Relaxed crystal structures

Rh4ZnB3 (Pmmm), relaxed in r2SCAN:
{"group": "Pmmm", "cell": {"a": 2.779, "b": 2.819, "c": 22.716}, "sites": [["Rh", "2q", 0, 0, 0.3076], ["Rh", "2r", 0, 0.5, 0.4183], ["Rh", "2s", 0.5, 0, 0.196], ["Rh", "2t", 0.5, 0.5, 0.0833], ["Zn", "1a", 0, 0, 0], ["Zn", "1d", 0.5, 0, 0.5], ["B", "2q", 0, 0, 0.1207], ["B", "2r", 0, 0.5, 0.2399], ["B", "2s", 0.5, 0, 0.3778]]}

NbRh2B2 (P31), relaxed in r2SCAN:
{"group": "P3_1", "cell": {"a": 4.728, "c": 8.77}, "sites": [["Nb", "3a", 0.1503, 0.1493, 0], ["Rh", "3a", 0.8115, 0.4885, 0.124], ["Rh", "3a", 0.4809, 0.8115, 1.0647], ["B", "3a", 0.3667, 0.4465, 0.2357], ["B", "3a", 0.3789, 0.0846, 0.2357]]}

TaRh2B2 (P31), relaxed in PBEsol:
{"group": "P3_1", "cell": {"a": 4.683, "c": 8.764}, "sites": [["Ta", "3a", 0.1524, 0.1512, 0], ["Rh", "3a", 0.8164, 0.4901, 0.1252], ["Rh", "3a", 0.4864, 0.8159, 0.0645], ["B", "3a", 0.3649, 0.4483, 0.2355], ["B", "3a", 0.3761, 0.0834, 0.2358]]}

VRh2B2 (P31), relaxed in r2SCAN:
{"group": "P3_1", "cell": {"a": 4.645, "c": 8.457}, "sites": [["V", "3a", 0.1532, 0.1478, 0], ["Rh", "3a", 0.8143, 0.4888, 0.1227], ["Rh", "3a", 0.4828, 0.8126, 0.0638], ["B", "3a", 0.3456, 0.4358, 0.2305], ["B", "3a", 0.3551, 0.0747, 0.2293]]}

MoRh2B2 (P31), relaxed in r2SCAN:
{"group": "P3_1", "cell": {"a": 4.629, "c": 8.82}, "sites": [["Mo", "3a", 0.1654, 0.1474, 0], ["Rh", "3a", 0.8258, 0.4965, 0.1235], ["Rh", "3a", 0.4971, 0.8234, 0.0634], ["B", "3a", 0.3485, 0.4504, 0.2309], ["B", "3a", 0.3668, 0.0835, 0.233]]}

Nb3Ni2Rh4B6 (P1), relaxed in r2SCAN:
{"group": "P1", "cell": {"a": 4.556, "b": 4.541, "c": 8.954, "alpha": 89.81, "beta": 90, "gamma": 119.76}, "sites": [["Nb", "1a", 0.1503, 0.1493, 0], ["Nb", "1a", 0.8177, 0.9886, 0.332], ["Nb", "1a", 0.9665, 0.816, 0.6641], ["Rh", "1a", 0.8156, 0.4934, 0.1287], ["Rh", "1a", 0.4777, 0.3087, 0.4536], ["Rh", "1a", 0.6438, 0.1442, 0.8063], ["Ni", "1a", 0.4758, 0.8133, 0.0707], ["Ni", "1a", 0.1543, 0.6505, 0.3996], ["Rh", "1a", 0.3042, 0.4804, 0.7254], ["B", "1a", 0.3299, 0.4444, 0.2342], ["B", "1a", 0.5167, 0.894, 0.5691], ["B", "1a", 0.0903, 0.638, 0.9022], ["B", "1a", 0.3402, 0.0548, 0.2334], ["B", "1a", 0.8921, 0.2739, 0.5682], ["B", "1a", 0.698, 0.6323, 0.903]]}

Nb3Co2Rh4B6 (P1), relaxed in r2SCAN:
{"group": "P1", "cell": {"a": 4.607, "b": 4.594, "c": 8.727, "alpha": 89.89, "beta": 89.56, "gamma": 119.87}, "sites": [["Nb", "1a", 0.1503, 0.1493, 0], ["Nb", "1a", 0.8337, 0.9887, 0.3285], ["Nb", "1a", 0.9894, 0.8325, 0.6614], ["Rh", "1a", 0.8162, 0.488, 0.1296], ["Rh", "1a", 0.5048, 0.3209, 0.4477], ["Rh", "1a", 0.6619, 0.1634, 0.7991], ["Co", "1a", 0.4782, 0.806, 0.068], ["Co", "1a", 0.1829, 0.6635, 0.3981], ["Rh", "1a", 0.3225, 0.498, 0.7232], ["B", "1a", 0.3469, 0.4496, 0.2322], ["B", "1a", 0.5379, 0.9089, 0.5636], ["B", "1a", 0.0971, 0.6409, 0.904], ["B", "1a", 0.3562, 0.0552, 0.2319], ["B", "1a", 0.9116, 0.2894, 0.5631], ["B", "1a", 0.7027, 0.6302, 0.9046]]}

Mo3Ru2Rh4B6 (P1), relaxed in r2SCAN:
{"group": "P1", "cell": {"a": 4.701, "b": 4.708, "c": 8.573, "alpha": 90.2, "beta": 89.46, "gamma": 120.23}, "sites": [["Mo", "1a", 0.1654, 0.1474, 0], ["Mo", "1a", 0.8744, 0.0165, 0.3304], ["Mo", "1a", 0.0092, 0.8465, 0.6601], ["Rh", "1a", 0.8326, 0.4961, 0.1192], ["Rh", "1a", 0.5303, 0.338, 0.4523], ["Rh", "1a", 0.6882, 0.1872, 0.7848], ["Ru", "1a", 0.5013, 0.8195, 0.0634], ["Ru", "1a", 0.2126, 0.6845, 0.3905], ["Rh", "1a", 0.3473, 0.5216, 0.7279], ["B", "1a", 0.3797, 0.4518, 0.23], ["B", "1a", 0.5757, 0.9214, 0.5611], ["B", "1a", 0.1083, 0.6537, 0.8967], ["B", "1a", 0.3867, 0.0884, 0.2274], ["B", "1a", 0.9408, 0.3006, 0.5597], ["B", "1a", 0.7299, 0.6391, 0.8951]]}

Nb3Rh4Pd2B6 (P1), relaxed in r2SCAN:
{"group": "P1", "cell": {"a": 4.669, "b": 4.663, "c": 9.072, "alpha": 90.23, "beta": 89.99, "gamma": 119.92}, "sites": [["Nb", "1a", 0.1503, 0.1493, 0], ["Nb", "1a", 0.8336, 0.0108, 0.3424], ["Nb", "1a", 0.973, 0.8342, 0.6736], ["Pd", "1a", 0.8133, 0.4889, 0.1361], ["Pd", "1a", 0.4952, 0.3382, 0.4639], ["Rh", "1a", 0.6544, 0.1716, 0.8008], ["Rh", "1a", 0.4803, 0.8156, 0.0698], ["Rh", "1a", 0.166, 0.6773, 0.405], ["Rh", "1a", 0.3095, 0.5009, 0.7323], ["B", "1a", 0.3347, 0.448, 0.2367], ["B", "1a", 0.5279, 0.9096, 0.5771], ["B", "1a", 0.0834, 0.637, 0.9025], ["B", "1a", 0.3445, 0.074, 0.2385], ["B", "1a", 0.8954, 0.2847, 0.5784], ["B", "1a", 0.6997, 0.6259, 0.905]]}

NbRh2B2 (Imm2), relaxed in r2SCAN:
{"group": "Imm2", "cell": {"a": 3.242, "b": 4.712, "c": 7.408}, "sites": [["Nb", "2a", 0, 0, 0], ["Rh", "2a", 0, 0, 0.3829], ["Rh", "2b", 0, 0.5, 0.1948], ["B", "4d", 0, 0.3141, 0.7146]]}

NbRh2B2 (P4/mbm), relaxed in r2SCAN:
{"group": "P4/mbm", "cell": {"a": 6.05, "c": 3.139}, "sites": [["Nb", "2a", 0, 0, 0], ["Rh", "4h", 0.1551, 0.6551, 0.5], ["B", "4g", 0.3855, 0.8855, 0]]}
